Relaxed structures from a DFT study of Sc on Ir's site at the coherent twin boundary on (111) in Ir (Fm-3m)

They can include metastable forms and reference structures, such as a clean host or a free molecule. Learned potentials proposed many of the starting structures, and made any amorphous part.

A guest at one site (Ir191Sc), relaxed in r2SCAN:
192
Lattice="8.1569 -4.7094 0 0 9.4187 0 0 0 35.5277" pbc="T T T"
Ir 4.078 -2.355 -0.003
Ir 6.793 -2.348 -0.003
Sc 0 0 -0.003
Ir 2.727 0 -0.003
Ir 5.438 0 -0.003
Ir 6.793 2.347 -0.003
Ir 1.364 2.362 -0.003
Ir 4.078 2.355 -0.003
Ir 0 4.709 -0.003
Ir 2.719 4.709 -0.003
Ir 5.43 4.709 -0.003
Ir 1.364 7.057 -0.003
Ir 5.447 -3.145 2.21
Ir 1.369 -0.791 2.237
Ir 4.079 -0.787 2.219
Ir 6.799 -0.784 2.219
Ir 0 1.581 2.237
Ir 2.71 1.565 2.21
Ir 5.436 1.571 2.219
Ir 1.358 3.926 2.219
Ir 4.078 3.922 2.219
Ir 6.788 3.919 2.237
Ir 0 6.289 2.21
Ir 2.721 6.28 2.219
Ir 6.798 -3.925 4.444
Ir 5.443 -1.571 4.443
Ir 1.359 0.784 4.444
Ir 4.075 0.781 4.443
Ir 6.796 0.79 4.443
Ir 2.714 3.138 4.443
Ir 1.361 5.5 4.443
Ir 4.082 5.49 4.443
Ir 0 7.85 4.444
Ir 2.732 -1.578 4.469
Ir 5.424 3.132 4.469
Ir 0 3.155 4.469
Ir 0 0 6.649
Ir 4.079 -2.355 6.651
Ir 6.797 -2.355 6.659
Ir 2.719 0.001 6.659
Ir 5.438 0 6.654
Ir 1.36 2.354 6.659
Ir 4.078 2.355 6.651
Ir 6.798 2.355 6.659
Ir 0 4.71 6.651
Ir 2.719 4.709 6.654
Ir 5.438 4.71 6.659
Ir 1.358 7.064 6.659
Ir 5.438 -3.14 8.881
Ir 1.359 -0.785 8.882
Ir 4.078 -0.785 8.885
Ir 6.798 -0.785 8.885
Ir 0 1.569 8.882
Ir 2.719 1.57 8.881
Ir 5.437 1.57 8.885
Ir 1.359 3.925 8.885
Ir 4.078 3.924 8.885
Ir 6.798 3.925 8.882
Ir 0 6.279 8.881
Ir 2.719 6.279 8.885
Ir 4.078 -2.355 11.111
Ir 6.798 -2.354 11.112
Ir 0 0 11.112
Ir 2.719 -0.001 11.112
Ir 5.438 0 11.11
Ir 1.359 2.355 11.112
Ir 4.079 2.355 11.111
Ir 6.797 2.355 11.112
Ir 0 4.709 11.111
Ir 2.719 4.709 11.11
Ir 5.438 4.709 11.112
Ir 1.36 7.064 11.112
Ir 6.797 -3.924 13.319
Ir 2.719 -1.57 13.32
Ir 5.437 -1.57 13.319
Ir 1.36 0.785 13.319
Ir 4.079 0.785 13.319
Ir 6.797 0.784 13.319
Ir 0 3.14 13.32
Ir 2.719 3.14 13.319
Ir 5.437 3.139 13.32
Ir 1.359 5.494 13.319
Ir 4.078 5.495 13.319
Ir 0 7.849 13.319
Ir 5.438 -3.14 15.542
Ir 1.359 -0.785 15.541
Ir 4.078 -0.785 15.541
Ir 6.798 -0.785 15.541
Ir 0 1.57 15.541
Ir 2.719 1.57 15.542
Ir 5.438 1.57 15.541
Ir 1.359 3.925 15.541
Ir 4.078 3.924 15.541
Ir 6.797 3.924 15.541
Ir 0 6.28 15.542
Ir 2.719 6.279 15.541
Ir 4.078 -2.355 17.76
Ir 6.797 -2.355 17.76
Ir 0 0 17.76
Ir 2.719 0 17.76
Ir 5.438 0 17.76
Ir 1.36 2.355 17.76
Ir 4.078 2.355 17.76
Ir 6.797 2.355 17.76
Ir 0 4.709 17.76
Ir 2.719 4.709 17.76
Ir 5.438 4.709 17.76
Ir 1.36 7.064 17.76
Ir 6.797 -3.925 19.979
Ir 2.719 -1.57 19.979
Ir 5.438 -1.57 19.979
Ir 1.359 0.785 19.979
Ir 4.078 0.785 19.979
Ir 6.798 0.785 19.979
Ir 0 3.139 19.979
Ir 2.719 3.139 19.979
Ir 5.438 3.14 19.979
Ir 1.359 5.494 19.979
Ir 4.078 5.495 19.979
Ir 0 7.849 19.979
Ir 5.437 -3.139 22.201
Ir 1.36 -0.785 22.202
Ir 4.079 -0.785 22.202
Ir 6.797 -0.784 22.202
Ir 0 1.57 22.202
Ir 2.719 1.57 22.201
Ir 5.437 1.57 22.202
Ir 1.359 3.925 22.202
Ir 4.078 3.924 22.202
Ir 6.797 3.924 22.202
Ir 0 6.279 22.201
Ir 2.719 6.279 22.202
Ir 4.079 -2.355 24.41
Ir 6.797 -2.355 24.409
Ir 0 0 24.409
Ir 2.719 0.001 24.409
Ir 5.438 0 24.411
Ir 1.36 2.355 24.409
Ir 4.078 2.355 24.41
Ir 6.798 2.354 24.409
Ir 0 4.71 24.41
Ir 2.719 4.709 24.411
Ir 5.438 4.71 24.409
Ir 1.359 7.063 24.409
Ir 6.798 -3.925 26.638
Ir 2.719 -1.57 26.639
Ir 5.437 -1.57 26.636
Ir 1.359 0.785 26.638
Ir 4.078 0.785 26.636
Ir 6.798 0.785 26.636
Ir 0 3.139 26.639
Ir 2.719 3.139 26.636
Ir 5.438 3.14 26.639
Ir 1.359 5.494 26.636
Ir 4.078 5.495 26.636
Ir 0 7.849 26.638
Ir 4.078 -2.355 28.869
Ir 6.798 -2.355 28.862
Ir 0 0 28.872
Ir 2.719 -0.001 28.862
Ir 5.438 0 28.866
Ir 1.358 2.355 28.862
Ir 4.079 2.355 28.869
Ir 6.797 2.355 28.862
Ir 0 4.709 28.869
Ir 2.719 4.709 28.866
Ir 5.438 4.708 28.862
Ir 1.36 7.065 28.862
Ir 5.424 -3.132 31.052
Ir 1.359 -0.784 31.077
Ir 4.075 -0.781 31.078
Ir 6.796 -0.79 31.078
Ir 0 1.569 31.077
Ir 2.732 1.578 31.052
Ir 5.443 1.571 31.078
Ir 1.361 3.919 31.078
Ir 4.082 3.929 31.078
Ir 6.798 3.925 31.077
Ir 0 6.264 31.052
Ir 2.714 6.28 31.078
Ir 6.788 -3.919 33.284
Ir 2.71 -1.565 33.311
Ir 5.436 -1.571 33.301
Ir 1.369 0.791 33.284
Ir 4.079 0.787 33.301
Ir 6.799 0.784 33.301
Ir 0 3.129 33.311
Ir 2.721 3.139 33.301
Ir 5.447 3.145 33.311
Ir 1.358 5.493 33.301
Ir 4.078 5.497 33.301
Ir 0 7.838 33.284
